Relaxed structures: amorphous As22Se61Te17

A learned potential made each cell by melting and quenching, and DFT then relaxed it at 0 K.

A cell of the glass, with its volume free (As22Se61Te17), relaxed in r2SCAN+rVV10:
100
Lattice="14.4714 0 0 0 14.4714 0 0 0 14.4714" pbc="T T T"
As 0.302 4.691 0.245
Se 11.498 5.612 0.284
Se 13.094 13.264 0.277
Se 2.529 3.757 0.567
Se 12.733 1.819 0.849
Se 0.363 7.04 0.818
Se 6.204 9.468 0.774
Se 11.666 9.748 0.797
As 10.745 13.206 0.931
Se 2.001 13.027 1.029
Se 7.732 0.473 1.429
Se 7.952 2.812 1.523
Se 5.483 5.58 1.718
Se 7.188 11.344 1.841
As 4.085 13.87 1.91
Te 0.791 1.381 2.285
Se 2.96 10.054 2.304
As 5.788 3.312 2.455
Te 9.342 8.233 2.617
Te 10.741 5.743 2.665
As 1.175 11.575 2.845
Te 11.343 2.296 2.871
Se 10.753 12.102 3.13
Se 0.303 7.054 3.176
Se 3.287 1.012 3.433
Se 2.575 6.567 3.539
Se 0.711 3.53 3.655
Se 5.578 8.367 3.845
Te 5.993 12.079 4.005
Se 12.775 0.606 4.279
As 3.214 8.741 4.332
Se 9.496 13.67 4.302
Se 6.532 4.286 4.579
Se 2.139 12.29 4.917
Te 12.593 9.496 5.188
Te 9.849 8.163 5.275
Se 4.426 4.33 5.576
Se 7.793 11.305 5.679
Te 5.611 0.658 5.757
As 14.268 2.844 5.809
Se 11.085 0.099 5.85
Te 6.72 7.449 5.943
As 0.314 13.496 6.005
Se 9.441 3.712 6.085
Se 14.326 8.182 6.351
Se 1.373 1.129 6.536
Se 1.158 4.635 6.834
Se 12.012 5.608 6.948
Se 4.578 10.325 7.049
Se 4.513 2.497 7.125
Te 11.645 11.272 7.178
As 6.898 9.751 7.273
Te 7.924 0.61 7.351
As 11.442 3.363 7.592
As 8.157 4.201 8.052
Se 0.703 12.374 8.115
As 14.038 5.821 8.218
Se 8.722 6.631 8.272
As 7.136 12.948 8.672
Se 11.218 9.35 8.815
Se 2.811 13.275 8.804
Se 3.67 10.138 9.19
Se 12.217 0.187 9.4
Te 2.727 7.724 9.366
Se 9.95 3.537 9.537
Se 13.533 3.743 9.539
Se 6.806 7.264 9.572
Se 9.251 12.489 9.73
Se 2.632 3.158 10.036
Te 14.318 9.292 10.053
As 9.957 0.355 10.188
As 0.952 1.367 10.155
As 6.266 1.705 10.442
Se 5.633 13.871 10.364
Te 5.997 5.178 10.775
Se 2.2 13.993 10.969
Te 11.992 10.48 11.119
Te 8.556 9.33 11.207
Se 11.835 6.639 11.356
Se 1.559 10.559 11.491
Se 4.289 2.626 11.597
As 12.793 4.446 11.74
As 9.537 5.912 11.686
As 12.9 14.119 11.757
As 3.165 7.205 11.948
Se 7.095 11.229 12.075
Se 5.37 8.115 12.324
Se 14.366 1.541 12.35
Se 0.498 5.27 12.38
Se 10.727 0.442 12.499
Se 7.411 1.874 12.586
Se 8.806 7.739 13.172
Se 1.947 8.939 13.164
As 5.133 10.331 13.243
Se 9.787 4.425 13.55
As 6.592 14.426 13.812
Te 13.578 10.793 13.901
Se 4.25 5.178 14.225
Se 10.062 11.169 14.286
Se 4.368 0.743 14.355

A cell of the glass, with its volume free (As22Se61Te17), relaxed in r2SCAN+rVV10:
100
Lattice="14.5211 0 0 0 14.5211 0 0 0 14.5211" pbc="T T T"
Te 11.916 3.926 0.051
Se 4.398 6.102 0.192
Te 13.329 7.377 0.156
Se 10.203 9.198 0.334
Se 0.984 2.072 0.4
As 8.301 10.701 0.592
Te 12.556 13.125 0.744
Se 3.128 13.609 0.707
Se 6.346 9.317 0.918
Se 13.976 5.089 1.094
Se 4.492 2.628 1.159
Se 8.133 6.042 1.251
Se 9.472 0.415 1.372
Se 8.347 2.48 1.404
As 1.066 14.458 1.536
Se 2.645 6.377 1.73
As 6.317 1.164 1.775
Se 2.895 10.334 2.066
Se 10.256 5.964 2.265
As 10.603 8.407 2.562
Se 12.983 8.43 2.556
Se 8.399 11.145 2.969
Se 1.051 11.345 3.086
As 6.424 9.73 3.316
Te 3.407 8.151 3.411
Se 12.552 2.215 3.74
Se 5.971 4.311 3.72
Se 1.629 0.795 3.758
Se 7.646 7.724 3.913
Se 11.11 12.913 3.934
As 3.999 0.579 4.101
Se 2.127 4.048 4.475
Se 4.221 12.757 4.47
Te 13.135 14.368 4.457
Se 9.034 2.136 4.853
Se 12.186 5.406 4.977
As 7.465 13.236 5.11
As 1.933 12.332 5.194
Te 4.234 5.426 5.261
Te 7.838 4.431 5.492
Te 14.418 6.428 5.673
Se 10.397 9.597 5.657
As 12.506 3.205 5.942
Te 12.874 10.187 5.931
Se 9.773 13.379 5.872
Se 6.68 7.228 5.979
Se 2.153 10.223 6.219
Se 7.061 11.069 6.189
Te 3.968 1.612 6.709
Te 1.494 2.889 6.69
Se 10.334 2.468 6.778
Se 6.925 0.214 6.965
Se 13.593 8.176 7.338
As 9.218 10.941 7.303
As 9.393 7.051 7.685
Se 4.401 7.941 7.85
Te 3.014 13.693 8.107
Se 14.069 13.796 8.252
Se 8.051 8.991 8.596
Se 3.08 6.138 8.676
Te 5.758 13.128 8.776
Se 4.591 4.344 8.934
Te 1.969 10.826 8.925
Se 8.134 5.488 9.003
Te 11.782 12.968 9.015
Se 0.242 5.254 9.224
Se 7.231 2.34 9.343
Se 11.227 6.91 9.292
Se 12.174 10.467 9.411
Te 4.461 9.735 9.646
Se 12.668 2.372 9.735
Se 1.53 1.89 10.255
As 14.094 0.501 10.369
Se 6.2 0.46 10.484
Se 8.63 12.091 10.454
As 10.003 5.29 10.571
As 9.1 9.696 10.758
As 14.349 3.632 10.943
As 0.323 7.019 10.91
Se 7.079 3.41 11.435
As 4.788 4.377 11.369
Se 4.811 12.416 11.447
Se 5.509 6.641 11.569
Se 12.401 10.037 11.728
Se 1.664 10.66 11.797
Se 12.957 6.095 12.023
As 14.152 11.729 12.075
Se 7.17 9.495 12.18
Se 9.366 6.842 12.305
As 6.977 11.948 12.296
Se 10.491 1.87 12.537
Se 1.866 5.974 12.478
As 3.666 7.508 12.886
Se 10.822 12.708 13.396
As 9.315 0.085 13.456
Te 13.21 1.722 13.552
Se 8.475 5.086 13.677
As 3.904 1.005 13.968
Se 6.128 0.012 14.168
Se 14.152 11.313 14.47

A cell of the glass, with its volume free (As22Se61Te17), relaxed in r2SCAN+rVV10:
100
Lattice="14.5931 0 0 0 14.5931 0 0 0 14.5931" pbc="T T T"
Se 4.76 1.213 0.142
Te 1.537 13.946 0.111
Te 9.542 6.027 0.219
Te 9.515 0.514 0.631
Se 3.449 7.738 0.624
Te 6.878 6.059 0.976
Se 9.937 12.748 1.4
As 1.464 6.693 1.503
Se 12.288 12.334 1.609
As 13.621 4.459 1.657
Se 0.791 2.72 1.762
Se 7.577 9.945 1.779
Te 2.998 3.911 2.108
Te 13.73 8.259 2.068
Se 5.719 0.612 2.215
Se 12.431 1.159 2.44
Se 6.678 4.116 2.648
Te 5.175 10.037 2.63
As 0.362 10.51 2.641
Se 10.575 6.329 2.761
As 3.946 13.747 2.991
Se 10.54 8.673 3.101
Se 12.232 3.317 3.339
Se 14.351 0.145 3.562
Se 2.202 9.277 3.576
As 8.202 8.604 3.653
As 12.666 13.064 3.967
Se 8.685 1.64 4.226
Se 5.238 12.072 4.156
Te 2.69 4.273 4.847
Se 0.591 5.72 4.78
Se 13.894 11.13 4.777
Se 6.297 4.848 4.851
Se 3.481 0.198 5.117
Se 6.549 1.18 5.199
As 1.179 7.982 5.407
Se 8.08 10.318 5.445
Te 10.224 11.597 5.396
Se 1.749 13.094 5.41
Se 9.58 14.308 5.45
Se 8.402 4.634 5.978
Se 3.339 7.379 6.244
Te 11.331 7.709 6.23
As 7.279 13.721 6.269
Se 14.027 2.919 6.443
Se 12.124 1.631 6.596
Se 3.781 9.673 6.66
Se 6.667 7.77 6.973
Se 12.946 13.974 6.998
As 0.694 14.474 7.151
As 8.315 6.223 7.792
Te 11.598 10.001 7.809
Se 12.609 6.229 7.864
Se 5.411 3.874 8.078
Se 6.688 0.166 8.327
As 1.981 10.042 8.261
Se 5.655 11.022 8.457
As 9.074 10.664 8.575
Te 0.046 3.424 8.917
Se 2.897 12.125 8.974
Se 0.72 13.067 9.118
As 6.142 8.694 9.231
Se 2.325 2.337 9.307
Se 6.986 5.045 9.451
Se 10.698 3.704 9.567
As 3.676 4.335 9.678
As 11.081 6.07 9.762
Se 9.818 12.618 9.821
Se 12.222 12.497 9.922
Se 1.25 6.921 9.986
Te 6.808 12.792 10.042
Se 2.703 8.758 10.168
Se 8.382 8.954 10.16
As 13.803 8.052 10.737
Se 12.883 5.932 11.399
Se 13.194 1.237 11.471
Se 4.903 3.606 11.645
Se 11.146 9.348 11.675
Se 3.939 13.778 11.723
Se 8.266 1.934 11.934
As 10.066 3.59 11.921
Se 8.754 5.533 12.083
Se 5.191 9.662 12.112
Se 14.486 11.142 12.077
As 12.081 11.498 12.107
Se 2.297 0.603 12.461
Se 9.488 0.075 12.632
Se 5.684 7.386 12.602
Te 7.321 10.918 12.818
Se 3.153 4.42 13.036
As 3.159 6.872 12.972
As 0.036 8.877 12.968
As 5.908 14.482 13.051
As 14.157 2.417 13.339
Te 13.219 14.518 13.682
Se 0.719 5.91 13.997
Te 12.255 8.775 14.11
Se 12.343 3.617 14.351
Te 2.429 11.536 14.389
Se 6.382 12.582 14.507

A cell of the glass, with its volume free (As22Se61Te17), relaxed in r2SCAN+rVV10:
100
Lattice="14.524 0 0 0 14.524 0 0 0 14.524" pbc="T T T"
Se 12.858 12.726 0.25
Se 5.524 13.981 0.3
Se 10.25 0.588 0.401
Se 4.784 8.401 0.385
As 3.973 10.757 0.527
Se 13.89 1.687 0.643
Se 6.147 11.765 0.778
As 1.658 1.174 1.336
As 1.698 7.951 1.335
Te 14.268 4.736 1.54
Se 0.44 12.398 1.61
Te 2.717 3.54 1.887
Se 10.63 3.989 1.92
Se 9.304 2.077 1.972
As 11.758 14.05 1.976
Se 3.864 7.289 2.227
Se 4.899 2.181 2.452
Te 12.271 9.766 2.508
Se 3.207 10.848 2.764
Se 10.214 12.244 2.806
Se 0.165 6.876 2.908
Se 10.627 8.106 3.488
Se 1.157 0.989 3.637
Te 12.603 3.799 3.629
Se 8.377 13.593 3.567
Se 0.141 13.279 3.703
Se 6.73 8.71 3.845
Te 5.485 10.973 4.147
Se 8.167 5.404 4.346
As 4.208 1.944 4.739
Se 13.426 10.501 4.704
Se 11.06 1.472 4.761
As 5.839 5.055 4.831
Te 8.972 9.625 4.802
Se 4.989 14.171 5.013
Se 2.321 5.341 5.629
Te 11.43 12.054 5.727
As 1.247 7.522 5.769
Se 6.155 2.893 5.861
Te 9.261 14.35 5.935
Te 4.04 9.613 6.242
Se 9.108 4.582 6.332
Se 2.46 11.63 6.261
As 12.799 0.884 6.388
Se 14.007 2.944 6.483
Se 7.316 11.829 6.504
Se 13.757 6.528 6.632
Se 2.176 0.491 6.838
Se 5.675 6.389 6.856
As 3.933 13.409 7.093
As 10.014 6.655 7.211
Te 12.733 8.749 7.352
As 3.809 5.027 7.495
Se 2.006 8.382 7.915
Se 11.156 1.083 8.212
As 7.013 10.163 8.174
Se 11.495 11.792 8.284
Se 11.45 5.096 8.375
Te 7.193 14.509 8.412
Te 0.725 0.076 8.911
Se 9.274 9.638 8.853
Te 0.147 2.803 9.074
As 2.814 6.526 9.234
Se 8.738 7.361 9.168
Se 0.689 11.246 9.508
As 12.015 13.85 9.593
Se 7.563 1.96 9.911
Se 5.523 3.194 9.923
Se 12.713 8.505 9.899
Se 4.726 7.746 10.032
Se 6.302 11.63 10.024
As 3.093 11.307 10.118
As 11.885 6.292 10.437
Se 14.204 5.612 10.752
Se 10.05 13.811 10.924
Se 4.066 0.167 11.269
Se 11.726 3.113 11.523
Se 14.057 11.709 11.489
Te 3.136 9.083 11.568
Se 8.634 4.989 11.801
Se 0.881 2.445 11.916
Te 7.072 10.039 11.935
Se 3.059 12.725 12.07
As 4.712 3.392 12.248
Se 10.672 11.786 12.235
As 13.726 4.068 12.541
As 6.195 14.476 12.535
As 10.079 7.753 12.823
Te 14.126 0.321 13.02
As 10.279 3.982 13.245
Se 5.227 5.575 13.157
Se 8.539 11.676 13.22
Se 0.531 10.476 13.26
Se 6.316 2.179 13.515
Te 13.778 8.215 13.574
As 7.518 5.476 13.9
Se 1.469 6.59 13.895
Se 11.248 9.523 13.954
Se 11.348 6.087 14.064
Se 8.044 7.844 14.195

A cell of the glass, with its volume free (As22Se61Te17), relaxed in r2SCAN+rVV10:
100
Lattice="14.6105 0 0 0 14.6105 0 0 0 14.6105" pbc="T T T"
As 3.048 8.136 0.032
Se 13.857 3.465 0.321
As 14.007 7.729 0.532
Se 1.442 6.494 0.845
Se 10.76 9.211 0.76
As 0.936 1.884 1.013
Se 7.088 9.017 1.245
As 9.017 7.56 1.355
Se 4.717 6.138 1.649
Se 12.39 6.301 1.662
Te 9.242 12.041 1.843
Se 8.465 14.514 1.929
Se 1.389 10.315 2.023
Se 12.803 0.133 2.169
Se 4.62 12.551 2.307
Se 9.741 4.281 2.49
As 13.93 11.47 2.699
As 6.259 7.504 2.906
Se 0.232 13.683 2.937
Se 1.281 2.966 3.121
Se 4.573 1.622 3.154
Te 7.355 3.395 3.164
Se 11.07 11.909 3.637
Se 11.902 7.382 3.703
Se 4.111 5.429 3.831
Se 4.634 9.084 3.797
As 5.67 14.081 3.824
Se 12.021 1.471 3.909
As 2.512 1.156 4.232
Te 7.612 10.86 4.315
Te 2.808 11.967 4.259
Se 0.682 5.805 4.478
Se 1.304 8.061 4.762
Se 13.745 10.759 5.057
As 3.614 7.433 5.214
Se 7.745 2.353 5.403
Te 12.92 5.726 5.385
Se 8.463 6.631 5.553
As 9.67 11.787 5.643
Se 9.069 14.143 5.597
Se 4.282 13.516 5.746
As 11.429 14.568 5.73
Se 14.51 0.518 6.361
Se 4.13 4.208 6.568
Se 6.499 10.334 6.645
Te 0.833 11.916 6.59
Te 2.448 2.35 6.673
Se 6.399 6.708 6.687
Se 9.786 5.158 6.779
Te 12.002 8.482 6.896
Se 11.162 1.81 7.249
As 13.453 2.634 7.183
Te 6.479 3.526 7.604
Se 7.646 11.932 7.963
Se 6.018 1.075 8.085
Se 2.181 8.897 8.321
Se 11.485 10.611 8.428
Te 10.945 6.594 8.638
Se 6.981 8.117 8.563
As 14.544 14.373 8.661
Te 4.045 10.725 8.992
Se 2.337 14.169 9
Te 2.999 6.641 9.051
Se 14.219 2.109 9.405
Te 9.215 10.579 9.559
Se 14.074 5.863 9.95
Se 13.399 8.111 9.927
Se 4.986 3.824 10.227
As 5.121 1.542 10.303
Te 2.073 12.003 10.367
Se 5.866 12.641 10.371
Se 6.788 6.806 10.562
Se 8.993 14.397 10.947
Se 1.54 6.046 11.076
Se 8.715 3.54 11.292
As 4.88 8.121 11.27
As 7.492 1.631 11.43
Se 12.381 13.677 11.447
As 10.952 1.078 11.598
Se 10.343 8.633 11.784
As 1.614 2.193 12.234
As 12.741 8.695 12.2
Se 4.536 13.026 12.199
Se 6.567 9.666 12.267
Se 13.839 2.793 12.677
Se 1.321 14.398 12.7
Se 1.643 9.42 13.04
Se 4.208 6.643 13.058
Se 13.262 6.584 13.145
Te 9.955 10.599 13.422
As 13.645 14.195 13.438
Se 6.802 1.221 13.716
Te 5.384 11.178 13.852
Se 13.848 11.782 13.906
Se 10.633 1.066 14.038
Se 8.232 6.351 14.093
As 8.621 14.321 14.13
Se 2.675 2.899 14.206
As 1.567 11.432 14.423
Te 9.37 4.05 14.595

A cell of the glass, with its volume free (As22Se61Te17), relaxed in r2SCAN+rVV10:
100
Lattice="14.4548 0 0 0 14.4548 0 0 0 14.4548" pbc="T T T"
Se 5.709 9.78 0.199
Se 9.358 7.875 0.327
Se 1.967 8.793 0.271
As 1.923 11.152 0.542
As 11.362 1.953 0.703
Se 4.242 8.07 0.654
As 8.719 11.61 0.692
Se 13.13 3.613 0.829
As 11.646 5.521 0.836
Se 13.917 11.072 0.849
Se 8.854 14 0.948
Se 5.89 1.645 1.077
Se 9.33 3.333 1.143
Se 13.136 7.248 1.524
As 0.9 14.199 1.522
Se 6.431 5.499 1.65
Se 4.273 13.438 1.765
Se 1.979 1.9 1.936
Se 10.774 11.268 2.039
As 10.872 13.641 2.262
Se 3.138 11.492 2.646
Se 10.243 4.817 2.705
Te 5.44 3.37 3.065
Se 1.514 5.137 3.128
Se 13.804 14.096 3.381
Se 6.182 8.735 3.518
As 0.496 2.962 3.595
As 13.955 6.4 3.64
As 7.42 6.509 3.562
Se 7.075 11.921 3.731
Se 0.732 8.451 3.979
Te 3.775 1.006 4.327
Se 3.9 8.375 4.268
Se 10.184 13.912 4.61
Se 9.237 8.934 4.657
Se 7.817 13.934 4.673
Se 8.505 2.564 4.976
Se 12.307 10.49 4.96
Te 0.837 12.693 5.042
As 10.871 3.073 5.338
As 7.322 10.161 5.43
Se 1.769 2.29 5.547
Te 5.934 5.541 5.532
Se 3.734 10.024 5.903
As 14.18 9.336 6.04
Se 10.229 5.208 6.246
Se 4.828 0.139 6.535
Se 13.977 3.763 6.476
As 10.677 9.627 6.481
As 7.963 4.182 6.657
Se 13.425 13.218 6.726
Se 12.977 7.442 6.859
Se 9.227 11.571 7.017
Te 0.79 5.772 7.192
Se 11.503 1.647 7.288
Se 3.253 4.295 7.657
Te 5.913 2.08 7.84
Se 8.598 7.266 7.844
Se 2.217 12.604 7.785
As 0.64 14.413 8.001
Te 3.905 8.916 8.245
Se 8.151 0.939 8.324
Se 7.011 8.826 8.573
Se 1.449 8.754 8.931
As 8.358 10.754 9.221
Se 6.422 12.079 9.334
Te 11.369 2.926 9.447
Se 11.763 10.946 9.539
As 0.868 11.012 9.661
Se 0.055 5.494 9.772
As 9.144 5.924 9.8
Se 13.909 3.289 9.941
As 3.276 4.944 9.928
Te 11.726 13.475 10.108
Se 11.232 7.02 10.155
Se 14.227 13.991 10.279
Se 5.638 4.832 10.53
Se 2.706 2.674 10.588
Te 3.301 13.678 10.616
Te 7.727 14.342 10.659
Se 2.699 11.251 11.199
Te 13.319 9.895 11.257
Se 8.078 7.362 11.448
Se 4.252 8.219 11.417
Te 5.879 10.241 12.006
Te 8.743 2.317 12.067
Se 11.393 5.896 12.217
As 5.279 6.306 12.453
Se 11.173 1.837 12.731
Se 9.639 11.098 12.929
Te 2.956 3.111 13.123
Se 2.924 5.648 13.057
Se 3.134 14.381 13.085
As 9.111 6.056 13.172
Te 13.448 12.445 13.236
Te 5.858 2.87 13.32
Se 6.707 12.79 13.275
Se 10.898 9.29 13.694
As 4.44 12.509 13.983
Se 13.898 0.462 14.225
